Relaxed point defects in CsGaSTe (C2/c)

Each is one defect in a periodic cell, named by the atoms that it adds and removes. Nearby atoms may have rearranged, and its site needn't be the most stable one. Unless it was free, the lattice is the bulk crystal's, which may come from another functional.

One S vacancy (Cs16Ga16S15Te16, charge +2), loosely relaxed in r2SCAN:
63
Lattice="11.4777 0 0.0066 0 11.4784 0 -2.8598 0 16.9791" pbc="T T T"
Te 5.058 2.164 1.259
Te 11.035 7.676 1.379
Te 8.034 4.845 1.488
Te 2.176 10.708 1.467
Cs 10.879 1.951 1.916
Cs 2.356 4.917 1.867
Cs 7.801 10.944 1.915
Cs 4.944 7.934 1.977
Ga 8.988 6.886 2.592
Ga 3.656 0.789 2.987
Ga 6.365 3.519 3.062
Ga 0.707 9.299 3.087
S 2.289 2.187 4.194
S 5.026 4.948 4.24
S 7.896 7.982 4.153
S 10.755 10.628 4.24
S 5.021 10.928 4.239
S 7.755 2.175 4.29
S 2.138 7.952 4.335
Ga 3.689 3.52 5.419
Ga 9.332 9.315 5.41
Ga 6.38 0.787 5.499
Ga 1.049 6.872 5.912
Cs 5.089 7.929 6.504
Cs -0.831 1.957 6.568
Cs 7.692 4.913 6.615
Cs 2.238 10.931 6.558
Te 2.054 4.854 7.021
Te 7.858 10.714 7.033
Te -0.991 7.697 7.117
Te 4.976 2.157 7.23
Te 3.58 9.296 9.741
Te 9.373 3.6 9.759
Te 0.733 0.718 9.97
Te 6.472 6.474 9.965
Cs 6.467 0.7 10.53
Cs 0.728 6.448 10.545
Cs 3.597 3.589 10.648
Cs 9.34 9.341 10.633
Ga -0.77 2.213 11.51
Ga 7.974 4.956 11.494
Ga 4.953 7.948 11.504
Ga 2.232 10.681 11.497
S 3.589 0.561 12.741
S -2.14 0.851 12.738
S 6.608 3.586 12.72
S 9.328 6.317 12.742
S 3.595 6.58 12.739
S 0.872 9.322 12.742
S 6.316 9.314 12.739
S 0.581 3.577 12.761
Ga 7.955 2.21 13.961
Ga -0.785 4.958 13.975
Ga 2.231 7.946 13.97
Ga 4.959 10.684 13.975
Cs 3.592 3.593 14.845
Cs 6.458 6.443 14.937
Cs -2.155 9.344 14.856
Cs 0.718 0.695 14.956
Te 6.453 0.721 15.506
Te 0.71 6.475 15.507
Te -2.186 3.6 15.708
Te 3.615 9.291 15.73

One S vacancy (Cs16Ga16S15Te16, charge -2), relaxed in r2SCAN:
63
Lattice="11.4777 0 0.0066 0 11.4784 0 -2.8598 0 16.9791" pbc="T T T"
Te 2.211 10.494 1.249
Te 4.907 2.197 1.331
Te 10.751 7.811 1.255
Te 8.048 4.883 1.485
Cs 10.892 2.032 2.088
Cs 2.216 5.072 2.051
Cs 7.773 10.883 2.071
Cs 5.062 7.942 2.157
Ga 0.709 9.223 2.901
Ga 6.347 3.547 3.016
Ga 9.446 6.461 3.048
Ga 3.289 0.865 3.292
S -0.651 10.637 4.15
S 5.136 5.034 4.207
S 7.721 2.154 4.274
S -0.647 5.153 4.344
S 2.022 7.886 4.257
S 8.109 7.895 4.257
S 5.108 10.813 4.297
Ga 3.334 3.449 5.137
Ga 6.321 0.785 5.534
Ga 9.457 9.317 5.46
Ga 0.719 6.536 5.608
Cs 5.062 7.855 6.345
Cs -0.613 2.217 6.387
Cs 7.778 4.95 6.448
Cs 2.227 10.788 6.399
Te 8.02 10.851 7.027
Te 4.898 2.201 7.189
Te 2.212 5.163 7.205
Te -0.684 8.007 7.256
Te 9.35 3.579 9.76
Te 3.595 9.313 9.752
Te 0.715 0.704 9.948
Te 6.473 6.464 9.963
Cs 6.442 0.714 10.375
Cs 3.571 3.603 10.462
Cs 0.711 6.463 10.468
Cs 9.312 9.346 10.545
Ga -0.771 2.198 11.504
Ga 7.96 4.945 11.495
Ga 4.953 7.943 11.501
Ga 2.23 10.697 11.493
S 3.587 0.576 12.744
S 9.327 0.843 12.744
S 6.589 3.571 12.718
S 9.322 6.3 12.746
S 3.591 6.574 12.738
S 0.868 9.333 12.741
S 6.315 9.318 12.736
S 0.582 3.558 12.759
Ga 7.944 2.202 13.967
Ga -0.776 4.946 13.978
Ga 2.217 7.941 13.969
Ga 4.957 10.691 13.977
Cs -2.158 9.288 14.944
Cs 3.573 3.58 15.029
Cs 6.428 6.418 15.021
Cs 0.709 0.684 15.111
Te 6.453 0.712 15.519
Te 0.719 6.453 15.51
Te -2.174 3.583 15.711
Te 3.598 9.297 15.717

One S vacancy (Cs16Ga16S15Te16, charge +1, atomic moments summing to 0.5 μB), loosely relaxed in r2SCAN:
63
Lattice="11.4777 0 0.0066 0 11.4784 0 -2.8598 0 16.9791" pbc="T T T"
Te 5.183 2.243 1.267
Te 10.812 7.935 1.29
Te 2.3 10.705 1.373
Te 8.394 4.803 1.847
Cs 10.956 1.845 1.914
Cs 2.239 5.021 1.9
Cs 5.086 7.863 2.043
Cs 7.863 10.848 1.997
Ga 3.741 0.792 2.918
Ga 0.711 9.364 2.964
Ga 6.485 3.523 3.142
Ga 9.561 6.698 3.198
S 2.303 2.131 4.081
S 5.029 4.916 4.249
S 2.011 7.932 4.188
S 10.76 10.651 4.245
S 5.022 10.906 4.241
S 8.006 7.945 4.277
S 7.742 2.102 4.412
Ga 0.48 6.685 5.296
Ga 3.575 3.529 5.371
Ga 9.33 9.351 5.504
Ga 6.292 0.787 5.581
Cs 4.946 7.856 6.442
Cs 2.163 10.814 6.477
Cs -0.868 1.897 6.554
Cs 7.797 4.999 6.581
Te 1.735 4.87 6.7
Te 7.772 10.716 7.101
Te 4.832 2.201 7.239
Te -0.832 7.873 7.189
Te 3.604 9.331 9.741
Te 9.357 3.602 9.76
Te 0.73 0.72 9.965
Te 6.456 6.464 9.964
Cs 6.457 0.734 10.513
Cs 0.736 6.457 10.477
Cs 3.563 3.592 10.613
Cs 9.303 9.336 10.619
Ga -0.771 2.217 11.504
Ga 7.965 4.96 11.499
Ga 4.955 7.959 11.502
Ga 2.233 10.691 11.494
S 3.589 0.576 12.742
S -2.138 0.858 12.741
S 0.584 3.586 12.748
S 6.6 3.596 12.735
S 9.326 6.324 12.743
S 3.596 6.594 12.74
S 0.867 9.33 12.73
S 6.318 9.316 12.751
Ga 7.956 2.216 13.968
Ga -0.779 4.965 13.972
Ga 2.227 7.961 13.968
Ga 4.957 10.691 13.978
Cs 3.625 3.597 14.873
Cs -2.115 9.338 14.871
Cs 0.731 0.732 14.973
Cs 6.448 6.45 15
Te 6.458 0.719 15.507
Te 0.729 6.466 15.506
Te -2.174 3.606 15.707
Te 3.585 9.326 15.728

One S vacancy (Cs16Ga16S15Te16, charge -1, atomic moments summing to 0.6 μB), relaxed in r2SCAN:
63
Lattice="11.4777 0 0.0066 0 11.4784 0 -2.8598 0 16.9791" pbc="T T T"
Te 5.006 2.182 1.29
Te 10.801 7.894 1.255
Te 7.966 4.994 1.433
Te 2.157 10.806 1.487
Cs 10.714 2.111 2.04
Cs 2.227 5.018 2.048
Cs 4.988 7.96 2.136
Cs 7.811 10.828 2.063
Ga 6.416 3.548 2.981
Ga 9.427 6.513 2.983
Ga 0.695 9.288 2.974
Ga 3.496 1.086 3.308
S 5.103 4.928 4.221
S -0.696 5.139 4.234
S 8.071 7.895 4.232
S -0.689 10.638 4.244
S 7.766 2.162 4.265
S 2.004 7.888 4.264
S 5.032 10.955 4.288
Ga 3.622 3.27 5.178
Ga 6.394 0.787 5.542
Ga 0.69 6.463 5.522
Ga 9.424 9.265 5.487
Cs 5.016 7.842 6.339
Cs -0.801 2.147 6.424
Cs 7.839 5.018 6.444
Cs 2.212 10.811 6.446
Te 2.171 4.877 6.958
Te 7.947 10.75 7.058
Te -0.702 7.879 7.229
Te 5.043 2.209 7.257
Te 9.34 3.572 9.767
Te 3.594 9.304 9.75
Te 0.712 0.706 9.955
Te 6.461 6.457 9.959
Cs 6.473 0.686 10.464
Cs 3.587 3.574 10.505
Cs 0.74 6.411 10.45
Cs 9.323 9.318 10.574
Ga -0.777 2.201 11.511
Ga 7.96 4.95 11.498
Ga 4.955 7.941 11.506
Ga 2.221 10.686 11.493
S 3.578 0.573 12.738
S -2.147 0.841 12.749
S 6.595 3.576 12.728
S 9.329 6.308 12.741
S 3.584 6.575 12.736
S 0.857 9.315 12.727
S 6.31 9.314 12.749
S 0.58 3.567 12.758
Ga 7.95 2.208 13.976
Ga -0.787 4.947 13.981
Ga 2.213 7.944 13.968
Ga 4.94 10.686 13.978
Cs 3.582 3.597 14.965
Cs 6.45 6.435 15.006
Cs -2.136 9.342 14.962
Cs 0.721 0.696 15.077
Te 6.436 0.721 15.505
Te 0.71 6.458 15.509
Te -2.17 3.582 15.726
Te 3.582 9.301 15.726

One Te vacancy (Cs16Ga16S16Te15, charge +2), relaxed in r2SCAN:
63
Lattice="11.4777 0 0.0066 0 11.4784 0 -2.8598 0 16.9791" pbc="T T T"
Te 5.007 2.186 1.259
Te 10.798 7.872 1.261
Te 7.914 5 1.465
Te 2.136 10.779 1.458
Cs 2.158 5.048 2.062
Cs 7.885 10.776 2.058
Cs 10.736 2.137 2.209
Cs 5.019 7.902 2.165
Ga 3.65 0.789 3
Ga 6.391 3.534 3.013
Ga 9.401 6.519 3.004
Ga 0.658 9.268 3.01
S 2.289 2.171 4.223
S 7.74 2.156 4.248
S 5.015 4.903 4.231
S -0.711 5.166 4.242
S 8.03 7.896 4.217
S 10.749 10.628 4.23
S 5.014 10.913 4.242
S 2.009 7.9 4.255
Ga 6.376 0.793 5.488
Ga 3.652 3.533 5.462
Ga 0.639 6.535 5.491
Ga 9.379 9.267 5.459
Cs -0.707 2.146 6.407
Cs 5.034 7.888 6.387
Cs 7.88 5.038 6.459
Cs 2.137 10.782 6.455
Te 2.153 5.019 7.004
Te 7.891 10.762 7.005
Te 5.007 2.182 7.219
Te -0.759 7.905 7.214
Te 3.613 9.32 9.747
Te 9.355 3.58 9.788
Te 0.723 0.724 9.986
Te 6.472 6.453 9.983
Cs 6.371 0.563 10.298
Cs 0.873 6.546 10.293
Cs 3.592 3.59 10.523
Cs 9.333 9.334 10.528
Ga -0.775 2.214 11.49
Ga 7.973 4.947 11.468
Ga 4.961 7.95 11.509
Ga 2.238 10.686 11.495
S 3.61 0.565 12.748
S 3.585 6.583 12.746
S 0.867 9.309 12.728
S 6.614 3.668 12.848
S 6.325 9.321 12.759
S -2.061 0.86 12.864
S 0.57 3.499 12.876
S 9.246 6.295 12.862
Ga 7.652 1.907 13.655
Ga -0.472 5.264 13.67
Ga 2.25 7.978 13.958
Ga 4.944 10.664 13.979
Cs 3.609 3.601 14.999
Cs -2.133 9.341 14.998
Cs 0.862 0.536 15.075
Cs 6.294 6.581 15.084
Te 0.724 6.464 15.547
Te 6.469 0.734 15.551
Te 3.584 9.316 15.75

One Te vacancy (Cs16Ga16S16Te15, charge -2), loosely relaxed in r2SCAN:
63
Lattice="11.4777 0 0.0066 0 11.4784 0 -2.8598 0 16.9791" pbc="T T T"
Te 5.06 2.154 1.235
Te 10.768 7.92 1.232
Te 7.936 5.012 1.47
Te 2.147 10.797 1.457
Cs 2.194 5.068 1.614
Cs 10.821 2.214 1.94
Cs 5.062 7.929 1.942
Cs 7.959 10.833 1.938
Ga 3.67 0.803 2.978
Ga 6.408 3.538 2.991
Ga 9.421 6.532 2.988
Ga 0.668 9.273 2.978
S 2.286 2.188 4.176
S 5.022 4.917 4.185
S -0.678 5.158 4.195
S 2.042 7.894 4.187
S 8.055 7.894 4.23
S -0.682 10.634 4.24
S 5.031 10.918 4.224
S 7.771 2.189 4.252
Ga 3.642 3.557 5.416
Ga 0.69 6.52 5.433
Ga 6.403 0.796 5.47
Ga 9.419 9.261 5.477
Cs 5.045 7.884 6.389
Cs -0.687 2.18 6.476
Cs 7.908 5.06 6.54
Cs 2.148 10.792 6.478
Te 2.17 5.038 6.992
Te 7.906 10.76 7.003
Te 4.995 2.181 7.169
Te -0.671 7.882 7.191
Te 3.672 9.39 9.713
Te 9.358 3.597 9.839
Te 0.804 0.795 9.906
Te 6.536 6.544 9.898
Cs 6.494 0.716 10.484
Cs 3.513 3.701 10.579
Cs 9.4 9.273 10.616
Cs 0.463 6.196 11.149
Ga 5.047 8.041 11.47
Ga 2.306 10.774 11.459
Ga -0.819 2.078 11.603
Ga 7.825 4.911 11.586
S 6.337 3.492 12.54
S 9.244 0.596 12.575
S 3.676 0.654 12.708
S 3.653 6.729 12.722
S 0.978 9.392 12.708
S 6.402 9.407 12.723
S 0.273 3.36 13.091
S 9.1 6.016 13.075
Ga 8.203 2.473 13.798
Ga 5.123 10.861 13.998
Ga 2.308 8.063 14.072
Ga -1.564 4.192 14.705
Cs 3.443 3.623 14.776
Cs -2.101 9.172 14.785
Cs 0.681 0.558 14.94
Cs 6.312 6.393 14.94
Te 6.642 0.917 15.489
Te 0.856 6.599 15.551
Te 3.745 9.492 15.725

One Te vacancy (Cs16Ga16S16Te15, charge +1, atomic moments summing to 0.4 μB), relaxed in r2SCAN:
63
Lattice="11.4777 0 0.0066 0 11.4784 0 -2.8598 0 16.9791" pbc="T T T"
Te 5.014 2.174 1.245
Te 10.785 7.879 1.252
Te 7.911 5.006 1.466
Te 2.132 10.783 1.459
Cs 2.142 5.025 1.988
Cs 7.897 10.78 2.003
Cs 10.747 2.145 2.124
Cs 5.01 7.887 2.096
Ga 3.651 0.792 2.998
Ga 6.386 3.532 3.009
Ga 9.397 6.526 3.005
Ga 0.652 9.267 3.006
S 2.289 2.17 4.226
S 7.74 2.158 4.246
S 5.01 4.898 4.228
S -0.712 5.167 4.237
S 2.011 7.895 4.24
S 8.026 7.902 4.219
S 10.747 10.626 4.234
S 5.021 10.912 4.232
Ga 6.378 0.791 5.488
Ga 3.648 3.535 5.475
Ga 0.645 6.532 5.486
Ga 9.375 9.269 5.474
Cs -0.707 2.144 6.403
Cs 5.03 7.89 6.389
Cs 7.878 5.041 6.474
Cs 2.142 10.777 6.469
Te 2.154 5.031 7.021
Te 7.883 10.764 7.021
Te 5.004 2.165 7.228
Te -0.74 7.902 7.22
Te 9.355 3.579 9.759
Te 3.613 9.325 9.76
Te 0.747 0.714 9.96
Te 6.457 6.469 9.954
Cs 6.471 0.691 10.462
Cs 3.589 3.594 10.543
Cs 0.743 6.446 10.452
Cs 9.325 9.335 10.544
Ga -0.746 2.21 11.471
Ga 7.954 4.956 11.454
Ga 4.958 7.957 11.513
Ga 2.244 10.686 11.503
S 3.584 6.581 12.747
S 0.855 9.314 12.727
S 3.611 0.573 12.758
S -2.082 0.877 12.788
S 0.58 3.525 12.81
S 6.619 3.633 12.778
S 9.275 6.285 12.79
S 6.337 9.317 12.766
Ga 7.969 2.224 13.9
Ga -0.78 4.947 13.906
Ga 2.203 7.942 13.965
Ga 4.985 10.696 13.994
Cs 3.604 3.595 14.948
Cs -2.135 9.333 14.943
Cs 0.784 0.62 15.019
Cs 6.386 6.493 15.023
Te 6.539 0.789 15.545
Te 0.666 6.397 15.533
Te 3.578 9.312 15.734

One Te vacancy (Cs16Ga16S16Te15, charge -1, atomic moments summing to 0.6 μB), relaxed in r2SCAN:
63
Lattice="11.4777 0 0.0066 0 11.4784 0 -2.8598 0 16.9791" pbc="T T T"
Te 5.047 2.17 1.223
Te 10.781 7.901 1.23
Te 7.935 5.006 1.442
Te 2.141 10.794 1.439
Cs 2.171 5.044 1.823
Cs 5.016 7.886 1.898
Cs 7.94 10.806 1.943
Cs 10.758 2.148 2.07
Ga 3.668 0.8 2.968
Ga 6.41 3.535 2.983
Ga 9.412 6.53 2.984
Ga 0.666 9.271 2.98
S 2.305 2.188 4.19
S 7.759 2.165 4.24
S 5.028 4.907 4.194
S -0.683 5.177 4.214
S 2.031 7.895 4.207
S 8.052 7.907 4.213
S -0.707 10.629 4.222
S 5.036 10.918 4.208
Ga 3.663 3.548 5.448
Ga 6.39 0.794 5.475
Ga 0.674 6.537 5.472
Ga 9.415 9.257 5.48
Cs 5.036 7.899 6.387
Cs -0.689 2.171 6.482
Cs 7.899 5.049 6.52
Cs 2.158 10.782 6.487
Te 2.182 5.045 7.012
Te 7.903 10.765 7.004
Te 5.014 2.174 7.212
Te -0.692 7.898 7.236
Te 3.65 9.363 9.732
Te 9.325 3.572 9.778
Te 0.801 0.747 9.941
Te 6.481 6.55 9.932
Cs 6.495 0.738 10.514
Cs 3.59 3.673 10.576
Cs 9.39 9.336 10.585
Cs 0.531 6.271 10.904
Ga -0.797 2.124 11.524
Ga 7.859 4.945 11.508
Ga 4.99 8.023 11.513
Ga 2.293 10.712 11.497
S 3.643 0.621 12.744
S 9.287 0.733 12.672
S 6.474 3.545 12.652
S 3.624 6.653 12.743
S 0.925 9.352 12.736
S 6.376 9.376 12.759
S 9.169 6.111 12.939
S 0.377 3.432 12.951
Ga 8.214 2.482 13.889
Ga 5.09 10.828 14.017
Ga 2.231 7.961 14.066
Ga -1.393 4.351 14.314
Cs 3.488 3.642 14.832
Cs -2.096 9.226 14.832
Cs 0.743 0.583 14.958
Cs 6.338 6.466 14.962
Te 6.635 0.908 15.523
Te 0.706 6.442 15.507
Te 3.683 9.42 15.726

One Te vacancy (Cs16Ga16S16Te15, charge -3, atomic moments summing to 0.6 μB), relaxed in r2SCAN:
63
Lattice="11.4777 0 0.0066 0 11.4784 0 -2.8598 0 16.9791" pbc="T T T"
Te 5.08 2.162 1.183
Te 10.757 7.933 1.197
Te 2.022 10.719 1.329
Te 7.868 4.962 1.433
Cs 2.193 5.045 1.683
Cs 5.028 7.936 1.92
Cs 10.807 2.193 2.003
Cs 7.954 10.836 1.967
Ga 3.621 0.763 2.941
Ga 0.638 9.259 2.943
Ga 6.374 3.492 2.967
Ga 9.39 6.521 2.958
S 2.255 2.239 4.218
S 7.778 2.185 4.249
S 5.025 4.902 4.186
S -0.662 5.16 4.228
S 2.034 7.903 4.176
S -0.691 10.632 4.231
S 8.036 7.925 4.262
S 5.087 10.902 4.266
Ga 3.627 3.572 5.44
Ga 0.701 6.526 5.446
Ga 6.435 0.782 5.492
Ga 9.415 9.27 5.491
Cs 5.085 7.934 6.354
Cs 2.171 10.8 6.423
Cs -0.636 2.228 6.453
Cs 7.915 5.044 6.496
Te 2.238 5.129 7.043
Te 8.007 10.833 7.066
Te 5.027 2.201 7.186
Te -0.652 7.901 7.21
Te 3.678 9.399 9.69
Te 9.359 3.594 9.838
Te 0.817 0.792 9.916
Te 6.529 6.549 9.908
Cs 6.496 0.727 10.458
Cs 3.532 3.718 10.537
Cs 9.429 9.272 10.569
Cs 0.442 6.181 11.215
Ga 5.034 8.049 11.462
Ga 2.324 10.767 11.456
Ga -0.816 2.076 11.605
Ga 7.824 4.909 11.586
S 6.334 3.495 12.536
S 9.242 0.594 12.563
S 3.674 0.652 12.717
S 3.661 6.713 12.708
S 0.982 9.396 12.699
S 6.398 9.396 12.728
S 0.278 3.331 13.118
S 9.07 6.01 13.102
Ga 8.198 2.466 13.797
Ga 5.127 10.859 14.001
Ga 2.317 8.056 14.057
Ga -1.549 4.198 14.7
Cs 3.447 3.621 14.784
Cs -2.113 9.178 14.783
Cs 0.698 0.523 15.007
Cs 6.278 6.412 15.005
Te 6.626 0.899 15.504
Te 0.852 6.58 15.493
Te 3.743 9.479 15.726

One Cs vacancy (Cs15Ga16S16Te16, charge -1), relaxed in r2SCAN:
63
Lattice="11.4777 0 0.0066 0 11.4784 0 -2.8598 0 16.9791" pbc="T T T"
Te 5.036 2.171 1.197
Te 10.774 7.909 1.201
Te 7.929 4.984 1.437
Te 2.118 10.802 1.44
Cs 2.185 5.067 1.983
Cs 7.895 10.779 1.977
Cs 5.014 7.896 2.096
Cs 10.763 2.166 2.4
Ga 3.658 0.813 2.962
Ga 6.395 3.512 2.975
Ga 9.416 6.527 2.96
Ga 0.633 9.279 2.976
S 7.705 2.099 4.198
S 2.345 2.231 4.177
S 5.07 4.903 4.219
S -0.645 5.228 4.184
S 8.027 7.852 4.206
S 2.019 7.963 4.234
S 10.691 10.591 4.197
S 4.973 10.911 4.226
Ga 6.359 0.764 5.48
Ga 3.684 3.563 5.465
Ga 0.685 6.568 5.476
Ga 9.355 9.238 5.467
Cs 8.121 4.805 6.442
Cs 5.028 7.885 6.406
Cs 1.872 11.055 6.486
Te 2.206 5.076 7.003
Te 7.835 10.708 7.004
Te 5.012 2.166 7.226
Te -0.736 7.899 7.221
Te 3.597 9.328 9.745
Te 9.363 3.561 9.782
Te 0.726 0.719 9.998
Te 6.472 6.447 9.959
Cs 6.484 0.706 10.474
Cs 3.573 3.582 10.538
Cs 0.716 6.417 10.47
Cs 9.334 9.345 10.539
Ga -0.77 2.207 11.533
Ga 7.978 4.935 11.496
Ga 4.964 7.949 11.49
Ga 2.228 10.69 11.504
S 3.6 6.575 12.733
S 0.867 9.309 12.739
S 3.599 0.558 12.764
S -2.144 0.843 12.771
S 0.577 3.573 12.799
S 6.603 3.579 12.752
S 9.324 6.295 12.777
S 6.322 9.305 12.757
Ga 7.946 2.2 14
Ga -0.788 4.947 14.031
Ga 2.228 7.936 13.968
Ga 4.976 10.688 14.003
Cs 3.622 3.584 14.913
Cs -2.131 9.333 14.906
Cs 0.704 0.686 14.99
Cs 6.45 6.424 14.987
Te 0.743 6.457 15.536
Te 6.471 0.698 15.552
Te 3.592 9.291 15.725
Te -2.178 3.56 15.754

One Ga vacancy (Cs16Ga15S16Te16, charge -3), loosely relaxed in r2SCAN:
63
Lattice="11.4777 0 0.0066 0 11.4784 0 -2.8598 0 16.9791" pbc="T T T"
Te 5.072 2.145 1.286
Te 10.749 7.937 1.289
Te 7.892 5.024 1.491
Te 2.159 10.758 1.488
Cs 2.186 5.064 1.821
Cs 5.015 7.882 1.864
Cs 10.724 2.114 2.007
Cs 7.94 10.811 1.972
Ga 3.66 0.787 3.009
Ga 6.403 3.538 3.037
Ga 9.393 6.527 3.017
Ga 0.664 9.273 3.03
S 2.294 2.168 4.232
S -0.708 5.166 4.242
S 7.753 2.166 4.296
S 5.01 4.896 4.252
S 2.014 7.877 4.252
S 8.04 7.909 4.261
S -0.714 10.623 4.281
S 5.036 10.906 4.253
Ga 6.384 0.785 5.514
Ga 3.633 3.541 5.487
Ga 0.652 6.515 5.499
Ga 9.406 9.25 5.53
Cs 5.011 7.879 6.411
Cs -0.696 2.156 6.477
Cs 2.157 10.757 6.515
Cs 7.897 5.048 6.564
Te 7.885 10.757 7.049
Te 2.143 5.019 7.051
Te 4.996 2.155 7.239
Te -0.706 7.873 7.268
Te 9.368 3.588 9.731
Te 3.553 9.265 9.711
Te 0.599 0.527 9.814
Te 6.256 6.344 9.819
Cs 6.546 0.784 10.583
Cs 3.544 3.534 10.585
Cs 9.249 9.303 10.572
Cs 0.54 6.266 11.054
Ga 2.2 10.688 11.443
Ga -0.66 2.199 11.484
Ga 7.957 5.067 11.458
Ga 4.957 7.932 11.468
S 0.837 3.306 12.627
S 9.051 6.576 12.599
S 3.594 0.569 12.652
S -2.124 0.876 12.704
S 6.646 3.602 12.694
S 6.329 9.317 12.672
S 3.647 6.648 12.823
S 0.929 9.373 12.806
Ga 4.995 10.726 13.9
Ga 8.086 2.33 14.013
Ga 2.235 7.965 14.143
Cs 3.429 3.709 14.806
Cs -2.016 9.162 14.791
Cs 0.596 0.825 14.963
Cs 6.599 6.305 14.963
Te 6.475 0.749 15.412
Te 0.765 6.496 15.575
Te 3.696 9.426 15.736
Te -2.175 3.534 15.877

One Ga vacancy (Cs16Ga15S16Te16, charge -2, atomic moments summing to 0.6 μB), loosely relaxed in r2SCAN:
63
Lattice="11.4777 0 0.0066 0 11.4784 0 -2.8598 0 16.9791" pbc="T T T"
Te 5.067 2.153 1.275
Te 10.758 7.93 1.277
Te 7.903 5.023 1.474
Te 2.161 10.761 1.47
Cs 2.186 5.062 1.902
Cs 10.763 2.152 2.01
Cs 5.039 7.905 2.032
Cs 7.938 10.805 1.975
Ga 3.663 0.786 2.998
Ga 6.413 3.538 3.024
Ga 9.398 6.527 3.009
Ga 0.661 9.279 3.017
S 2.301 2.17 4.223
S 5.021 4.892 4.248
S -0.704 5.167 4.236
S 2.012 7.886 4.244
S 5.035 10.907 4.246
S 7.761 2.162 4.275
S 8.047 7.906 4.256
S -0.716 10.633 4.262
Ga 6.389 0.788 5.501
Ga 3.641 3.539 5.486
Ga 0.651 6.521 5.494
Ga 9.414 9.253 5.517
Cs 5.015 7.876 6.439
Cs -0.698 2.159 6.485
Cs 2.155 10.763 6.512
Cs 7.903 5.041 6.559
Te 2.149 5.027 7.04
Te 7.888 10.755 7.033
Te 5.003 2.154 7.233
Te -0.703 7.878 7.262
Te 3.557 9.274 9.72
Te 9.361 3.588 9.755
Te 0.6 0.539 9.853
Te 6.279 6.344 9.856
Cs 6.537 0.778 10.544
Cs 3.493 3.515 10.564
Cs 9.227 9.253 10.564
Cs 0.521 6.258 10.944
Ga 2.197 10.676 11.445
Ga -0.652 2.218 11.505
Ga 7.982 5.077 11.488
Ga 4.943 7.928 11.463
S 3.586 0.555 12.679
S -2.126 0.868 12.707
S 0.797 3.344 12.695
S 6.629 3.605 12.693
S 9.091 6.543 12.674
S 6.308 9.311 12.696
S 3.615 6.614 12.795
S 0.894 9.341 12.783
Ga 8.076 2.331 13.934
Ga 4.987 10.719 13.918
Ga 2.214 7.941 14.052
Cs 3.484 3.655 14.807
Cs -2.07 9.214 14.798
Cs 6.523 6.364 14.948
Cs 0.65 0.756 14.951
Te 6.504 0.768 15.471
Te -2.103 3.62 15.748
Te 0.778 6.517 15.666
Te 3.65 9.381 15.731

One interstitial S atom (Cs16Ga16S17Te16, charge -2), loosely relaxed in r2SCAN:
65
Lattice="11.4777 0 0.0066 0 11.4784 0 -2.8598 0 16.9791" pbc="T T T"
S 10.883 11.201 0.436
Te 11.087 7.512 1.248
Te 5.179 2.137 1.331
Te 8.005 4.987 1.577
Te 2.809 10.281 1.581
Cs 7.9 10.78 1.925
Ga 0.228 9.958 2.038
Cs 2.325 4.944 2.122
Cs 10.779 2.395 2.246
Cs 5.302 7.643 2.338
Ga 3.869 0.641 3.04
Ga 6.528 3.466 3.118
Ga 9.644 6.439 3.089
S -0.631 10.658 4.104
S 2.451 2.011 4.238
S 8.255 7.865 4.232
S 7.893 2.132 4.372
S 5.115 4.746 4.386
S 2.356 7.585 4.368
S 5.272 10.851 4.357
S -0.587 5.088 4.451
Ga 9.632 9.243 5.417
Ga 6.58 0.721 5.62
Ga 3.73 3.359 5.591
Ga 0.942 6.441 5.565
Cs 2.182 10.513 6.156
Cs -0.59 2.02 6.38
Cs 8.021 5.082 6.507
Cs 5.032 7.732 6.482
Te 8.125 10.676 7.071
Te 2.18 4.735 7.199
Te -0.542 7.894 7.237
Te 5.128 2.045 7.343
Te 9.295 3.622 9.725
Te 3.471 9.335 9.691
Te 0.531 0.73 9.896
Te 6.393 6.588 9.915
Cs 6.401 0.711 10.545
Cs 0.683 6.417 10.471
Cs 3.522 3.571 10.607
Cs 9.271 9.35 10.564
Ga 7.914 5.065 11.406
Ga 2.019 10.684 11.401
Ga -0.89 2.235 11.511
Ga 4.847 8.033 11.481
S 3.315 0.588 12.636
S 6.533 3.745 12.624
S 9.26 6.394 12.694
S 3.489 6.654 12.725
S 0.699 9.322 12.687
S 6.168 9.422 12.743
S 9.177 0.922 12.764
S 0.449 3.606 12.777
Ga 7.776 2.324 13.942
Ga 4.744 10.811 13.911
Ga -0.918 5.02 13.988
Ga 2.089 8.013 13.959
Cs 3.243 3.866 14.948
Cs -2.332 9.382 14.896
Cs 6.364 6.47 15.007
Cs 0.496 0.673 15.171
Te 5.87 1.207 15.288
Te 0.536 6.589 15.52
Te -2.291 3.63 15.706
Te 3.472 9.371 15.692
